Relaxed structures: P63mc AlN(10-10) on R-3 MgTiO3(10-14)

5 cells of AlN(10-10) on 2 of MgTiO3(10-14), with [0001] along [1-210]; the film is strained by +1.5% and −4.3% in the plane and +1.0% along its normal. The learned potential PET-MAD placed the film on the substrate, for up to three pairs of terminations. DFT then relaxed up to 6 Å on each side of the interface, with the rest of the substrate held and the rest of the film rigid, and the same atoms of each slab alone.

The interface (70 Al, 28 Mg, 70 N, 84 O and 28 Ti atoms), relaxed in r2SCAN+rVV10:
280
Lattice="5.0446 0 0 0 14.8465 0 0 0 50.4" pbc="T T F"
O 1.511 0.132 6.603
O 1.511 7.556 6.603
O 4.233 1.174 7.252
O 0.624 4.9 7.277
O 4.233 8.598 7.252
O 0.624 12.323 7.277
Ti 0.158 6.671 7.579
Ti 0.158 14.094 7.579
Mg 0.089 2.909 7.721
Mg 0.089 10.332 7.721
Ti 2.603 0.723 7.901
Ti 2.603 8.147 7.901
Mg 2.415 4.56 8.165
O 3.389 6.304 8.217
Mg 2.415 11.983 8.165
O 3.389 13.728 8.217
O 1.931 2.525 8.276
O 1.931 9.949 8.276
O 1.003 7.198 9.101
O 1.003 14.621 9.101
O 4.057 3.638 9.245
O 4.057 11.061 9.245
O 3.237 0.958 9.977
O 1.683 4.57 10.047
O 3.237 8.381 9.977
O 1.683 11.993 10.047
Ti 2.542 2.631 10.287
Mg 2.542 6.423 10.293
Ti 2.542 10.054 10.287
Mg 2.542 13.847 10.293
Mg 0.012 0.454 10.738
Ti 0.001 4.191 10.741
Mg 0.012 7.877 10.738
Ti 0.001 11.615 10.741
O 0.852 2.289 11.004
O 0.852 9.712 11.004
O 4.348 5.884 11.065
O 4.348 13.307 11.065
O 3.515 3.225 11.776
O 3.515 10.649 11.776
O 1.538 7.025 11.958
O 1.538 14.448 11.958
O 4.203 0.549 12.706
O 0.697 4.377 12.693
O 4.203 7.972 12.706
O 0.697 11.8 12.693
Mg 0 2.377 13.008
Ti 0 6.082 13.017
Mg 0 9.8 13.008
Ti 0 13.505 13.017
Ti 2.522 0.181 13.438
Mg 2.522 3.886 13.447
Ti 2.522 7.605 13.438
Mg 2.522 11.309 13.447
O 3.364 5.715 13.749
O 3.364 13.138 13.749
O 1.826 1.886 13.762
O 1.826 9.309 13.762
O 0.984 6.661 14.497
O 0.984 14.084 14.497
O 4.061 3.03 14.666
O 4.061 10.453 14.666
O 3.219 0.382 15.401
O 1.681 3.977 15.414
O 3.219 7.805 15.401
O 1.681 11.4 15.414
Ti 2.522 2.087 15.725
Mg 2.522 5.805 15.717
Ti 2.522 9.51 15.725
Mg 2.522 13.228 15.717
Ti 0 3.61 16.146
Ti 0 11.033 16.146
Mg 0 7.314 16.155
Mg 0 14.738 16.155
O 0.842 1.719 16.458
O 4.348 5.314 16.47
O 0.842 9.143 16.458
O 4.348 12.737 16.47
O 3.506 2.666 17.205
O 3.506 10.089 17.205
O 1.538 6.458 17.374
O 1.538 13.881 17.374
O 0.697 3.81 18.109
O 4.203 7.405 18.122
O 0.697 11.233 18.109
O 4.203 14.828 18.122
Mg 0 1.81 18.425
Ti 0 5.515 18.433
Mg 0 9.233 18.425
Ti 0 12.938 18.433
Mg 2.522 3.319 18.863
Ti 2.522 7.038 18.855
Mg 2.522 10.742 18.863
Ti 2.522 14.461 18.855
O 1.826 1.319 19.179
O 3.364 5.147 19.166
O 1.826 8.742 19.179
O 3.364 12.571 19.166
O 1.014 6.109 19.875
O 0.992 13.491 19.906
O 4.027 2.416 20.089
O 4.074 9.879 20.14
O 1.671 3.423 20.797
O 3.22 7.27 20.844
O 3.218 14.648 20.826
O 1.701 10.81 20.909
Ti 2.527 1.516 21.173
Ti 2.55 8.933 21.218
Mg 2.554 12.679 21.162
Mg 2.451 5.261 21.26
Mg 5.04 6.728 21.435
Ti 0.009 3.099 21.506
Mg 0.019 14.198 21.523
Ti 0.014 10.412 21.581
O 4.32 4.779 21.733
O 0.814 1.141 21.826
O 0.839 8.575 21.881
O 4.437 12.141 21.88
O 3.394 2.06 22.698
O 1.328 6.014 22.744
O 3.527 9.469 22.748
O 1.583 13.316 22.812
O 0.639 3.263 23.347
O 4.19 14.309 23.612
Mg 4.997 1.296 23.674
Ti 0.046 5.021 23.666
Mg 0.162 8.417 23.749
Ti 0.219 12.415 23.705
O 0.762 10.604 23.799
O 4.043 6.838 23.873
O 3.344 4.528 24.244
O 3.441 12.002 24.337
Mg 2.394 2.795 24.432
Mg 2.657 10.188 24.542
Ti 2.805 13.631 24.615
O 1.178 1.37 25.116
Ti 2.783 6.188 25.063
O 1.371 7.885 25.158
O 0.987 13.14 25.25
O 1.036 5.122 25.266
N 3.576 1.841 26.593
N 3.419 10.601 26.617
N 3.434 13.662 26.569
Al 0.383 1.738 26.658
N 3.594 7.597 26.673
Al 0.427 7.672 26.694
N 3.537 4.887 26.777
Al 0.271 13.64 26.795
Al 0.348 4.799 26.859
Al 0.147 10.65 26.99
Al 2.875 0.379 27.504
Al 2.939 3.293 27.537
Al 2.872 9.094 27.546
Al 2.807 12.142 27.541
N 1.025 3.249 27.61
N 0.974 0.253 27.659
N 0.971 9.186 27.653
N 0.91 12.133 27.695
N 1.06 6.275 27.756
Al 2.951 6.253 27.803
Al 0.349 0.293 29.418
N 3.494 0.283 29.35
Al 0.381 3.242 29.398
N 3.524 3.261 29.381
N 3.493 9.182 29.373
N 3.469 12.158 29.352
Al 0.389 6.228 29.49
N 3.552 6.236 29.532
Al 0.347 9.168 29.45
Al 0.323 12.168 29.478
Al 2.894 1.771 30.319
Al 2.869 10.674 30.329
Al 2.872 13.66 30.32
N 0.99 1.764 30.364
N 1.002 4.72 30.376
Al 2.898 4.713 30.363
N 1.001 7.724 30.397
Al 2.888 7.725 30.381
N 0.966 10.669 30.369
N 0.969 13.649 30.372
Al 0.358 1.768 32.144
N 3.505 1.768 32.131
Al 0.358 4.738 32.144
N 3.505 4.738 32.131
Al 0.358 7.707 32.144
N 3.505 7.707 32.131
Al 0.358 10.676 32.144
N 3.505 10.676 32.131
Al 0.358 13.646 32.144
N 3.505 13.646 32.131
N 0.982 0.284 33.081
Al 2.88 0.284 33.068
N 0.982 3.253 33.081
Al 2.88 3.253 33.068
N 0.982 6.223 33.081
Al 2.88 6.222 33.068
N 0.982 9.192 33.081
Al 2.88 9.192 33.068
N 0.982 12.161 33.081
Al 2.88 12.161 33.068
N 3.505 0.284 34.843
N 3.505 3.253 34.843
N 3.505 6.222 34.843
N 3.505 9.192 34.843
N 3.505 12.161 34.843
Al 0.358 0.284 34.856
Al 0.358 3.253 34.856
Al 0.358 6.223 34.856
Al 0.358 9.192 34.856
Al 0.358 12.161 34.856
N 0.982 1.769 35.793
Al 2.88 1.768 35.78
N 0.982 4.738 35.793
Al 2.88 4.738 35.78
N 0.982 7.707 35.793
Al 2.88 7.707 35.78
N 0.982 10.677 35.793
Al 2.88 10.676 35.78
N 0.982 13.646 35.793
Al 2.88 13.646 35.78
Al 0.358 1.768 37.568
N 3.505 1.768 37.555
Al 0.358 4.738 37.568
N 3.505 4.738 37.555
Al 0.358 7.707 37.568
N 3.505 7.707 37.555
Al 0.358 10.676 37.568
N 3.505 10.676 37.555
Al 0.358 13.646 37.568
N 3.505 13.646 37.555
N 0.982 0.284 38.505
Al 2.88 0.284 38.493
N 0.982 3.253 38.505
Al 2.88 3.253 38.493
N 0.982 6.223 38.505
Al 2.88 6.222 38.493
N 0.982 9.192 38.505
Al 2.88 9.192 38.493
N 0.982 12.161 38.505
Al 2.88 12.161 38.493
Al 0.369 0.283 40.287
N 3.512 0.283 40.269
Al 0.369 3.253 40.287
N 3.512 3.252 40.269
Al 0.369 6.222 40.287
N 3.512 6.222 40.269
Al 0.369 9.191 40.287
N 3.512 9.191 40.269
Al 0.369 12.161 40.287
N 3.512 12.16 40.269
N 0.982 1.768 41.213
Al 2.864 1.768 41.164
N 0.982 4.737 41.213
Al 2.864 4.737 41.164
N 0.982 7.707 41.213
Al 2.864 7.706 41.164
N 0.982 10.676 41.213
Al 2.864 10.676 41.164
N 0.982 13.645 41.213
Al 2.864 13.645 41.164
N 3.535 1.767 42.991
N 3.535 4.737 42.991
N 3.535 7.706 42.991
N 3.535 10.675 42.991
N 3.535 13.645 42.991
Al 0.388 1.767 43.071
Al 0.388 4.736 43.071
Al 0.388 7.705 43.071
Al 0.388 10.675 43.071
Al 0.388 13.644 43.071
Al 2.747 0.283 43.673
Al 2.747 3.253 43.673
Al 2.747 6.222 43.673
Al 2.747 9.191 43.673
Al 2.747 12.161 43.673
N 1.008 0.282 43.888
N 1.008 3.251 43.888
N 1.008 6.22 43.888
N 1.008 9.19 43.888
N 1.008 12.159 43.888

The strained slab of P63mc AlN(10-10) alone (70 Al and 70 N atoms), relaxed in r2SCAN+rVV10:
140
Lattice="5.0446 0 0 0 14.8465 0 0 0 30.24" pbc="T T F"
N 3.554 1.696 6.532
N 3.554 4.666 6.532
N 3.554 7.635 6.532
N 3.554 10.604 6.532
N 3.554 13.574 6.532
Al 0.245 1.696 6.758
Al 0.245 4.666 6.758
Al 0.245 7.635 6.758
Al 0.245 10.604 6.758
Al 0.245 13.574 6.758
N 1.036 0.212 7.444
Al 2.935 0.212 7.353
N 1.036 3.181 7.444
Al 2.935 3.181 7.352
N 1.036 6.15 7.444
Al 2.935 6.15 7.353
N 1.036 9.12 7.444
Al 2.935 9.12 7.353
N 1.036 12.089 7.444
Al 2.935 12.089 7.353
N 3.53 0.212 9.214
N 3.53 3.181 9.214
N 3.53 6.151 9.214
N 3.53 9.12 9.214
N 3.53 12.089 9.214
Al 0.37 0.212 9.265
Al 0.37 3.181 9.265
Al 0.37 6.151 9.265
Al 0.37 9.12 9.265
Al 0.37 12.089 9.265
Al 2.917 1.697 10.142
Al 2.917 4.666 10.142
Al 2.917 7.635 10.142
Al 2.917 10.605 10.142
Al 2.917 13.574 10.142
N 1.013 1.697 10.169
N 1.013 4.666 10.169
N 1.013 7.635 10.169
N 1.013 10.605 10.169
N 1.013 13.574 10.169
Al 0.383 1.697 11.946
N 3.529 1.697 11.933
Al 0.383 4.666 11.946
N 3.529 4.666 11.933
Al 0.383 7.636 11.946
N 3.529 7.636 11.933
Al 0.383 10.605 11.946
N 3.529 10.605 11.933
Al 0.383 13.574 11.946
N 3.529 13.574 11.933
N 1.007 0.213 12.883
Al 2.905 0.212 12.87
N 1.007 3.182 12.883
Al 2.905 3.182 12.87
N 1.007 6.151 12.883
Al 2.905 6.151 12.87
N 1.007 9.121 12.883
Al 2.905 9.12 12.87
N 1.007 12.09 12.883
Al 2.905 12.089 12.87
N 3.529 0.212 14.645
N 3.529 3.182 14.645
N 3.529 6.151 14.645
N 3.529 9.12 14.645
N 3.529 12.09 14.645
Al 0.383 0.212 14.658
Al 0.383 3.182 14.658
Al 0.383 6.151 14.658
Al 0.383 9.12 14.658
Al 0.383 12.09 14.658
N 1.007 1.697 15.595
Al 2.905 1.697 15.582
N 1.007 4.667 15.595
Al 2.905 4.666 15.582
N 1.007 7.636 15.595
Al 2.905 7.636 15.582
N 1.007 10.605 15.595
Al 2.905 10.605 15.582
N 1.007 13.575 15.595
Al 2.905 13.574 15.582
Al 0.383 1.697 17.37
N 3.529 1.697 17.357
Al 0.383 4.666 17.37
N 3.529 4.666 17.357
Al 0.383 7.636 17.37
N 3.529 7.636 17.357
Al 0.383 10.605 17.37
N 3.529 10.605 17.357
Al 0.383 13.574 17.37
N 3.529 13.574 17.357
N 1.007 0.213 18.307
Al 2.905 0.212 18.294
N 1.007 3.182 18.307
Al 2.905 3.182 18.294
N 1.007 6.151 18.307
Al 2.905 6.151 18.294
N 1.007 9.121 18.307
Al 2.905 9.12 18.294
N 1.007 12.09 18.307
Al 2.905 12.089 18.294
Al 0.394 0.212 20.088
N 3.537 0.212 20.07
Al 0.394 3.181 20.088
N 3.537 3.181 20.07
Al 0.394 6.151 20.088
N 3.537 6.15 20.07
Al 0.394 9.12 20.088
N 3.537 9.12 20.07
Al 0.394 12.089 20.088
N 3.537 12.089 20.07
N 1.007 1.697 21.015
Al 2.889 1.696 20.965
N 1.007 4.666 21.015
Al 2.889 4.666 20.965
N 1.007 7.635 21.015
Al 2.889 7.635 20.965
N 1.007 10.604 21.015
Al 2.889 10.604 20.965
N 1.007 13.574 21.015
Al 2.889 13.574 20.965
N 3.56 1.696 22.793
N 3.56 4.665 22.793
N 3.56 7.635 22.793
N 3.56 10.604 22.793
N 3.56 13.573 22.793
Al 0.412 1.696 22.873
Al 0.412 4.665 22.873
Al 0.412 7.634 22.873
Al 0.412 10.603 22.873
Al 0.412 13.573 22.873
Al 2.771 0.212 23.475
Al 2.771 3.181 23.475
Al 2.771 6.151 23.475
Al 2.771 9.12 23.475
Al 2.771 12.089 23.475
N 1.033 0.21 23.69
N 1.033 3.18 23.69
N 1.033 6.149 23.69
N 1.033 9.118 23.69
N 1.033 12.088 23.69
